Relaxed structures: FePt4

In FePt4, a fraction x of the Fe atoms was replaced by Ni. Every composition used one cell of 10 atoms with 2 of these sites, and the atoms and the lattice relaxed.

FePt4 (C2/m), spin-polarized, relaxed in PBEsol:
{"group": "C2/m", "cell": {"a": 4.726, "b": 2.736, "c": 11.285, "beta": 97.86}, "sites": [["Fe", "2a", 0, 0, 0], ["Pt", "4i", 0.1058, 0.5, 0.8149], ["Pt", "4i", 0.2022, 0, 0.6041]]}

FePt4 (C2/m), spin-polarized, relaxed in r2SCAN:
{"group": "C2/m", "cell": {"a": 4.768, "b": 2.756, "c": 11.374, "beta": 97.99}, "sites": [["Fe", "2a", 0, 0, 0], ["Pt", "4i", 0.106, 0.5, 0.8156], ["Pt", "4i", 0.202, 0, 0.6041]]}

FePt4 (C2/m), spin-polarized, relaxed in HSE06 (doubtful):
{"group": "C2/m", "cell": {"a": 4.784, "b": 2.752, "c": 11.369, "beta": 98.27}, "sites": [["Fe", "2a", 0, 0, 0], ["Pt", "4i", 0.1057, 0.5, 0.8145], ["Pt", "4i", 0.2018, 0, 0.6033]]}

FeNiPt8 (P2/m), spin-polarized, relaxed in r2SCAN:
{"group": "P2/m", "cell": {"a": 4.767, "b": 2.756, "c": 11.294, "beta": 98.18}, "sites": [["Fe", "1e", 0.5, 0.5, 0], ["Ni", "1a", 0, 0, 0], ["Pt", "2m", 0.2033, 0, 0.6057], ["Pt", "2m", 0.3907, 0, 0.1832], ["Pt", "2n", 0.1074, 0.5, 0.8172], ["Pt", "2n", 0.2968, 0.5, 0.3961]]}

FeNiPt8 (P2/m), spin-polarized, relaxed in HSE06 (doubtful):
{"group": "P2/m", "cell": {"a": 4.8, "b": 2.742, "c": 11.319, "beta": 98.61}, "sites": [["Fe", "1e", 0.5, 0.5, 0], ["Ni", "1a", 0, 0, 0], ["Pt", "2m", 0.2036, 0, 0.6042], ["Pt", "2m", 0.3869, 0, 0.1856], ["Pt", "2n", 0.1106, 0.5, 0.8159], ["Pt", "2n", 0.2964, 0.5, 0.3969]]}

NiPt4 (C2/m), spin-polarized, relaxed in HSE06 (doubtful):
{"group": "C2/m", "cell": {"a": 4.767, "b": 2.741, "c": 11.324, "beta": 98.25}, "sites": [["Ni", "2a", 0, 0, 0], ["Pt", "4i", 0.1049, 0.5, 0.815], ["Pt", "4i", 0.2015, 0, 0.6038]]}
